Relaxed structures from a DFT study of tBuCOOH adsorbed on hydroxylated monoclinic HfO2(-111), with 2.3 terminal OH and 2.3 bridging OH per nm²

They can include metastable forms and reference structures, such as a clean host or a free molecule. Learned potentials proposed many of the starting structures, and made any amorphous part.

A slab (C5H22Hf36O80), relaxed in r2SCAN+rVV10 with the first 45 atoms held:
143
Lattice="11.8704 0 0 -4.9449 11.0328 0 0 0 32" pbc="T T F"
H 5.751 0.775 5.004
H 0.148 4.439 5
H 6.411 8.122 5.001
O 6.536 0.742 5.556
O 0.933 4.409 5.553
O 7.196 8.091 5.554
H 7.313 2.317 5.789
H 1.708 5.995 5.787
H -3.897 9.674 5.787
O 7.827 3.063 6.194
O 2.221 6.74 6.193
O -3.384 10.418 6.194
O 10.59 0.437 6.717
O 4.985 4.115 6.717
O -0.62 7.793 6.717
O 4.18 0.523 6.891
O -1.425 4.201 6.891
O 4.84 7.878 6.891
O 1.743 1.992 7.309
Hf 9.5 2.307 7.263
O 8.008 5.67 7.308
Hf 3.895 5.984 7.263
O 2.403 9.348 7.307
Hf -1.71 9.662 7.263
Hf 6.26 0.164 7.485
O 8.253 0.694 7.528
Hf 3.756 2.563 7.468
Hf 0.655 3.841 7.484
O 2.648 4.372 7.528
Hf -1.849 6.241 7.467
Hf 6.92 7.519 7.484
O -2.957 8.05 7.527
Hf 4.416 9.918 7.467
Hf 0.508 0.409 7.787
Hf 6.774 4.087 7.787
Hf 1.168 7.764 7.787
O 5.817 2.115 8.188
O 0.213 5.793 8.187
O 6.478 9.47 8.187
O -0.555 2.245 8.378
O 5.71 5.923 8.378
O 0.104 9.6 8.378
O 8.502 3.201 8.729
O 2.897 6.879 8.728
O -2.708 10.556 8.728
O 3.695 2.768 9.433
O -1.901 6.447 9.436
O 4.361 10.119 9.432
O 6.614 0.148 9.782
O 1.012 3.829 9.791
O 7.273 7.503 9.797
O 0.206 0.298 9.937
O 6.467 3.983 9.943
O 0.866 7.652 9.94
Hf 5.493 1.976 10.289
Hf -0.113 5.656 10.292
Hf 6.154 9.331 10.296
Hf -0.268 2.277 10.547
Hf 0.392 9.632 10.54
O 4.222 0.41 10.602
O -1.377 4.09 10.61
Hf 5.993 5.961 10.592
O 4.884 7.768 10.613
O 9.631 1.685 10.678
Hf 8.508 3.502 10.748
O 4.015 5.356 10.69
O -1.583 9.028 10.683
Hf 2.918 7.175 10.752
Hf -2.698 10.841 10.75
Hf 8.365 0.127 10.975
Hf 2.755 3.789 10.986
Hf -2.852 7.469 10.991
O 8.04 5.476 11.35
O 2.432 9.149 11.347
O 1.769 1.784 11.354
O 7.235 1.962 11.489
O 1.632 5.634 11.52
O -3.977 9.304 11.512
O 4.537 2.988 11.834
O 5.219 10.361 11.844
O -1.053 6.651 11.859
O -0.266 2.556 12.584
O 5.984 6.222 12.621
O 0.377 9.906 12.564
O 8.818 3.519 12.91
O 3.228 7.207 12.947
O -2.404 10.873 12.923
O 8.033 0.015 13.053
O 2.396 3.642 13.09
O -3.168 7.344 13.085
Hf 1.484 1.667 13.5
Hf 7.725 5.361 13.499
Hf 2.127 9.051 13.484
O 5.607 1.373 13.741
Hf 7.596 1.93 13.799
Hf 4.504 3.19 13.792
Hf 2.024 5.628 13.753
Hf -1.101 6.888 13.816
O 6.251 8.754 13.822
Hf -3.62 9.273 13.82
Hf 5.157 10.588 13.804
O 0.039 5.074 13.864
O 0.25 0.097 14.001
Hf -1.264 3.476 14.036
O 6.515 3.755 13.987
O 0.907 7.46 13.956
Hf -0.595 10.817 14.039
Hf 4.996 7.169 14.194
O 4.063 5.158 14.328
O 9.67 1.588 14.421
O -1.533 8.917 14.412
O 3.891 9.099 14.504
O 3.262 1.653 14.581
O -2.329 5.332 14.556
O 0.411 2.672 15.131
O 6.774 6.352 15.088
O 1.084 10.065 15.095
H 7.262 7.073 15.549
H 1.602 10.817 15.486
H 0.915 3.341 15.614
O 7.311 1.333 15.733
O -3.845 8.713 15.767
O 1.963 5.531 15.863
H 2.83 5.16 16.078
H 8.103 1.329 16.278
O 4.464 7.254 16.294
H -3.021 8.679 16.26
H 2.17 6.747 16.545
H 4.559 10.589 16.529
H 5.927 9.427 16.649
C 3.681 7.904 17.028
O 2.433 7.622 17.12
C 5.143 9.951 17.201
C 4.213 8.988 17.949
H 2.444 10.244 17.855
H 5.632 10.606 17.925
H 5.874 7.708 18.547
C 3.075 9.764 18.606
C 5.038 8.233 19.011
H 2.442 9.114 19.21
H 3.494 10.537 19.253
H 4.421 7.511 19.55
H 5.43 8.953 19.731

A slab (C5H22Hf36O80), relaxed in r2SCAN+rVV10 with the first 45 atoms held:
143
Lattice="11.8704 0 0 -4.9449 11.0328 0 0 0 32" pbc="T T F"
H 5.751 0.775 5.004
H 0.148 4.439 5
H 6.411 8.122 5.001
O 6.536 0.742 5.556
O 0.933 4.409 5.553
O 7.196 8.091 5.554
H 7.313 2.317 5.789
H 1.708 5.995 5.787
H -3.897 9.674 5.787
O 7.827 3.063 6.194
O 2.221 6.74 6.193
O -3.384 10.418 6.194
O 10.59 0.437 6.717
O 4.985 4.115 6.717
O -0.62 7.793 6.717
O 4.18 0.523 6.891
O -1.425 4.201 6.891
O 4.84 7.878 6.891
O 1.743 1.992 7.309
Hf 9.5 2.307 7.263
O 8.008 5.67 7.308
Hf 3.895 5.984 7.263
O 2.403 9.348 7.307
Hf -1.71 9.662 7.263
Hf 6.26 0.164 7.485
O 8.253 0.694 7.528
Hf 3.756 2.563 7.468
Hf 0.655 3.841 7.484
O 2.648 4.372 7.528
Hf -1.849 6.241 7.467
Hf 6.92 7.519 7.484
O -2.957 8.05 7.527
Hf 4.416 9.918 7.467
Hf 0.508 0.409 7.787
Hf 6.774 4.087 7.787
Hf 1.168 7.764 7.787
O 5.817 2.115 8.188
O 0.213 5.793 8.187
O 6.478 9.47 8.187
O -0.555 2.245 8.378
O 5.71 5.923 8.378
O 0.104 9.6 8.378
O 8.502 3.201 8.729
O 2.897 6.879 8.728
O -2.708 10.556 8.728
O 3.7 2.774 9.431
O -1.908 6.457 9.443
O 4.367 10.12 9.435
O 6.614 0.144 9.781
O 1.003 3.836 9.79
O 7.288 7.51 9.803
O 0.207 0.292 9.945
O 6.471 3.98 9.938
O 0.863 7.656 9.942
Hf 5.49 1.978 10.293
Hf -0.134 5.671 10.326
Hf 6.16 9.326 10.294
Hf -0.266 2.283 10.542
Hf 6.004 5.962 10.543
Hf 0.39 9.632 10.544
O 4.218 0.417 10.598
O -1.387 4.086 10.609
O 4.886 7.77 10.602
O 9.629 1.669 10.678
O 4.025 5.365 10.682
Hf 2.907 7.175 10.749
O -1.588 9.042 10.698
Hf -2.698 10.859 10.746
Hf 8.511 3.485 10.75
Hf 8.36 0.111 10.981
Hf 2.752 3.803 10.976
Hf -2.818 7.454 11.034
O 1.766 1.809 11.338
O 8.035 5.464 11.363
O 2.432 9.149 11.351
O 7.23 1.94 11.494
O 1.633 5.634 11.511
O -3.973 9.301 11.548
O 4.546 3.007 11.841
O -1.073 6.656 11.896
O 5.213 10.33 11.859
O -0.279 2.546 12.573
O 5.998 6.256 12.574
O 0.402 9.937 12.563
O 8.798 3.487 12.899
O 3.214 7.212 12.915
O -2.417 10.932 12.899
O 2.425 3.668 13.075
O 3.091 11.02 13.08
O -3.193 7.322 13.157
Hf 1.468 1.706 13.503
Hf 7.741 5.333 13.496
Hf 2.124 9.043 13.503
O 5.597 1.411 13.734
Hf 7.588 1.924 13.796
Hf 4.492 3.221 13.802
O -0.01 5.069 13.792
Hf 1.972 5.614 13.789
Hf -3.593 9.319 13.753
Hf 5.15 10.574 13.814
O 6.276 8.765 13.878
O 0.244 0.108 14.002
Hf -1.266 3.462 14.046
O 6.502 3.774 13.992
Hf -1.131 6.882 13.972
Hf 5 7.146 14.034
O 0.913 7.461 13.968
Hf -0.603 10.85 14.018
O -1.561 8.985 14.305
O 9.663 1.56 14.425
O 4.07 5.26 14.401
O 3.263 1.683 14.571
O 9.486 5.246 14.56
O 3.91 9.027 14.578
O 0.417 2.708 15.105
O 6.677 6.349 15.122
O 1.058 10.082 15.095
H 0.942 3.459 15.494
H 7.243 7.03 15.521
H 1.577 10.833 15.49
O 7.297 1.335 15.729
O 1.761 4.965 15.717
O -3.691 8.895 15.816
O -0.949 6.981 16.135
H 2.592 4.891 16.195
H 8.093 1.297 16.265
H 7.397 9.156 16.31
H -2.549 8.732 16.632
H 1.677 7.252 16.727
C -0.927 7.707 17.148
O -1.774 8.652 17.359
H 1.526 8.903 17.354
C 1.485 7.846 17.621
H 0.34 5.38 17.689
C 0.119 7.473 18.222
H 2.262 7.636 18.359
C 0.104 5.978 18.568
H -0.87 5.674 18.96
H -0.141 9.381 19.235
H 0.854 5.784 19.338
C -0.154 8.316 19.464
H -1.124 8.077 19.902
H 0.617 8.114 20.209

A slab (C5H22Hf36O80), relaxed in r2SCAN+rVV10 with the first 45 atoms held:
143
Lattice="11.8704 0 0 -4.9449 11.0328 0 0 0 32" pbc="T T F"
H 5.751 0.775 5.004
H 0.148 4.439 5
H 6.411 8.122 5.001
O 6.536 0.742 5.556
O 0.933 4.409 5.553
O 7.196 8.091 5.554
H 7.313 2.317 5.789
H 1.708 5.995 5.787
H -3.897 9.674 5.787
O 7.827 3.063 6.194
O 2.221 6.74 6.193
O -3.384 10.418 6.194
O 10.59 0.437 6.717
O 4.985 4.115 6.717
O -0.62 7.793 6.717
O 4.18 0.523 6.891
O -1.425 4.201 6.891
O 4.84 7.878 6.891
O 1.743 1.992 7.309
Hf 9.5 2.307 7.263
O 8.008 5.67 7.308
Hf 3.895 5.984 7.263
O 2.403 9.348 7.307
Hf -1.71 9.662 7.263
Hf 6.26 0.164 7.485
O 8.253 0.694 7.528
Hf 3.756 2.563 7.468
Hf 0.655 3.841 7.484
O 2.648 4.372 7.528
Hf -1.849 6.241 7.467
Hf 6.92 7.519 7.484
O -2.957 8.05 7.527
Hf 4.416 9.918 7.467
Hf 0.508 0.409 7.787
Hf 6.774 4.087 7.787
Hf 1.168 7.764 7.787
O 5.817 2.115 8.188
O 0.213 5.793 8.187
O 6.478 9.47 8.187
O -0.555 2.245 8.378
O 5.71 5.923 8.378
O 0.104 9.6 8.378
O 8.502 3.201 8.729
O 2.897 6.879 8.728
O -2.708 10.556 8.728
O 3.693 2.761 9.431
O -1.903 6.444 9.437
O 4.359 10.117 9.432
O 6.613 0.144 9.783
O 1.009 3.831 9.791
O 7.273 7.502 9.796
O 0.203 0.296 9.935
O 6.468 3.984 9.943
O 0.867 7.652 9.939
Hf 5.494 1.974 10.288
Hf -0.116 5.657 10.293
Hf 6.155 9.33 10.293
Hf -0.27 2.275 10.546
Hf 0.392 9.629 10.544
O 4.225 0.408 10.614
O -1.377 4.092 10.617
Hf 5.992 5.961 10.595
O 4.884 7.768 10.612
O 9.628 1.685 10.675
Hf 8.507 3.503 10.75
O 4.014 5.357 10.691
O -1.585 9.029 10.678
Hf 2.919 7.179 10.751
Hf -2.699 10.841 10.751
Hf 8.363 0.125 10.974
Hf 2.755 3.786 10.979
Hf -2.853 7.471 10.992
O 1.766 1.781 11.35
O 8.036 5.477 11.357
O 2.433 9.148 11.353
O 7.236 1.96 11.486
O 1.635 5.638 11.52
O -3.979 9.304 11.511
O 4.538 2.99 11.825
O 5.218 10.36 11.838
O -1.049 6.67 11.856
O -0.277 2.537 12.582
O 5.981 6.23 12.626
O 0.377 9.879 12.574
O 8.812 3.521 12.914
O -2.407 10.87 12.924
O 3.226 7.22 12.955
O 8.03 0.009 13.054
O 2.391 3.631 13.072
O -3.171 7.343 13.087
Hf 1.478 1.669 13.502
Hf 7.718 5.365 13.508
Hf 2.133 9.049 13.501
O 5.605 1.365 13.72
Hf 2.016 5.613 13.737
Hf 7.592 1.931 13.796
Hf 4.501 3.185 13.782
O 0.022 5.072 13.809
Hf -1.102 6.888 13.816
O 6.245 8.751 13.821
Hf -3.625 9.272 13.822
Hf 5.158 10.592 13.795
O 0.248 0.096 14.008
Hf -1.264 3.475 14.033
O 6.509 3.756 13.986
O 0.92 7.445 14.007
Hf -0.598 10.814 14.036
Hf 4.984 7.167 14.199
O 4.056 5.152 14.297
O 9.664 1.582 14.422
O -1.534 8.916 14.412
O 3.903 9.116 14.54
O 3.264 1.652 14.576
O -2.33 5.338 14.561
O 0.418 2.698 15.117
O 6.754 6.361 15.106
O 1.081 10.069 15.104
H 7.253 7.089 15.549
H 1.591 10.827 15.493
H 0.923 3.41 15.551
O 7.287 1.363 15.729
O 1.883 5.23 15.815
O -3.848 8.706 15.762
H 2.772 4.911 16.024
O 4.238 7.112 16.245
H 8.072 1.345 16.282
H -3.027 8.671 16.262
H 2.027 6.428 16.626
H 3.585 10.239 16.823
H 5.841 9.083 17.041
C 3.512 7.575 17.146
O 2.28 7.216 17.287
C 3.341 9.921 17.837
H 2.256 9.845 17.915
C 5.539 8.727 18.027
H 6.049 7.776 18.195
C 4.027 8.582 18.154
H 3.696 10.676 18.542
H 5.897 9.445 18.767
C 3.642 8.121 19.565
H 2.562 8.033 19.671
H 4.094 7.155 19.8
H 4.007 8.85 20.29

A slab (C5H22Hf36O80), relaxed in r2SCAN+rVV10 with the first 45 atoms held:
143
Lattice="11.8704 0 0 -4.9449 11.0328 0 0 0 32" pbc="T T F"
H 5.751 0.775 5.004
H 0.148 4.439 5
H 6.411 8.122 5.001
O 6.536 0.742 5.556
O 0.933 4.409 5.553
O 7.196 8.091 5.554
H 7.313 2.317 5.789
H 1.708 5.995 5.787
H -3.897 9.674 5.787
O 7.827 3.063 6.194
O 2.221 6.74 6.193
O -3.384 10.418 6.194
O 10.59 0.437 6.717
O 4.985 4.115 6.717
O -0.62 7.793 6.717
O 4.18 0.523 6.891
O -1.425 4.201 6.891
O 4.84 7.878 6.891
O 1.743 1.992 7.309
Hf 9.5 2.307 7.263
O 8.008 5.67 7.308
Hf 3.895 5.984 7.263
O 2.403 9.348 7.307
Hf -1.71 9.662 7.263
Hf 6.26 0.164 7.485
O 8.253 0.694 7.528
Hf 3.756 2.563 7.468
Hf 0.655 3.841 7.484
O 2.648 4.372 7.528
Hf -1.849 6.241 7.467
Hf 6.92 7.519 7.484
O -2.957 8.05 7.527
Hf 4.416 9.918 7.467
Hf 0.508 0.409 7.787
Hf 6.774 4.087 7.787
Hf 1.168 7.764 7.787
O 5.817 2.115 8.188
O 0.213 5.793 8.187
O 6.478 9.47 8.187
O -0.555 2.245 8.378
O 5.71 5.923 8.378
O 0.104 9.6 8.378
O 8.502 3.201 8.729
O 2.897 6.879 8.728
O -2.708 10.556 8.728
O 3.709 2.78 9.432
O -1.904 6.467 9.436
O 4.365 10.133 9.438
O 6.625 0.15 9.793
O 1.008 3.837 9.784
O 7.282 7.512 9.809
O 0.207 0.298 9.947
O 6.472 3.976 9.944
O 0.863 7.658 9.942
Hf 5.503 1.975 10.296
Hf -0.131 5.667 10.313
Hf 6.14 9.342 10.321
Hf -0.267 2.287 10.538
Hf 6.002 5.964 10.544
Hf 0.396 9.641 10.547
O 4.222 0.419 10.575
O -1.396 4.09 10.571
O 4.881 7.761 10.592
O 9.636 1.676 10.706
Hf 8.51 3.487 10.749
O 4.024 5.36 10.679
Hf 2.906 7.176 10.743
O -1.58 9.039 10.7
Hf -2.69 10.86 10.737
Hf 8.386 0.103 11.017
Hf 2.759 3.803 10.97
Hf -2.828 7.46 11.014
O 1.779 1.812 11.328
O 8.035 5.472 11.355
O 2.425 9.153 11.352
O 7.235 1.939 11.522
O 1.628 5.632 11.506
O -3.958 9.31 11.532
O 4.543 2.987 11.856
O -1.086 6.632 11.885
O 5.179 10.283 11.889
O -0.242 2.652 12.55
O 5.988 6.224 12.584
O 0.39 9.966 12.572
O 8.798 3.53 12.901
O 3.231 7.197 12.888
O -2.361 10.922 12.888
O 2.428 3.688 13.084
O -3.197 7.344 13.142
O 3.092 11.016 13.125
Hf 1.483 1.72 13.455
Hf 7.739 5.342 13.487
Hf 2.14 9.049 13.482
O 0.225 0.154 13.702
Hf -3.618 9.355 13.71
O 5.595 1.406 13.807
Hf 7.594 1.928 13.814
Hf 4.493 3.223 13.815
O 0.001 5.091 13.834
Hf 1.986 5.643 13.753
O 0.898 7.487 13.828
O 6.305 8.726 13.836
Hf -1.141 6.9 13.921
Hf 5.155 10.579 13.936
Hf -1.271 3.489 14.024
O 6.505 3.773 13.997
Hf 4.999 7.158 14.039
Hf -0.604 10.842 14.047
O 9.672 1.615 14.386
O 4.028 5.257 14.428
O -1.614 8.959 14.407
O 3.247 1.685 14.574
O 9.486 5.297 14.576
O 3.899 8.956 14.569
O 0.414 2.679 15.108
O 6.648 6.309 15.137
O 1.052 10.02 15.124
H 0.917 3.395 15.537
H 1.582 10.761 15.522
O 7.355 1.29 15.739
H 7.183 6.867 15.71
O 1.658 5.372 15.795
O -3.893 9.671 15.816
O 5.894 10.481 16.001
H 0.343 6.315 16.15
O -0.475 6.9 16.108
H 8.167 1.222 16.248
H 2.454 5.376 16.334
H -0.155 7.801 16.254
C 7.03 10.229 16.47
H 1.585 1.299 17.317
H -2.404 10.857 17.53
C 1.701 0.398 17.924
C -4.531 10.593 17.915
H 10.961 1.274 17.976
H -3.482 8.713 18.244
C 11.135 0.35 18.53
H 5.264 10.806 18.523
H 6.668 8.663 18.682
C 7.568 9.283 18.683
H 1.933 0.697 18.948
H 11.377 0.605 19.564
H -4.05 9.508 19.721
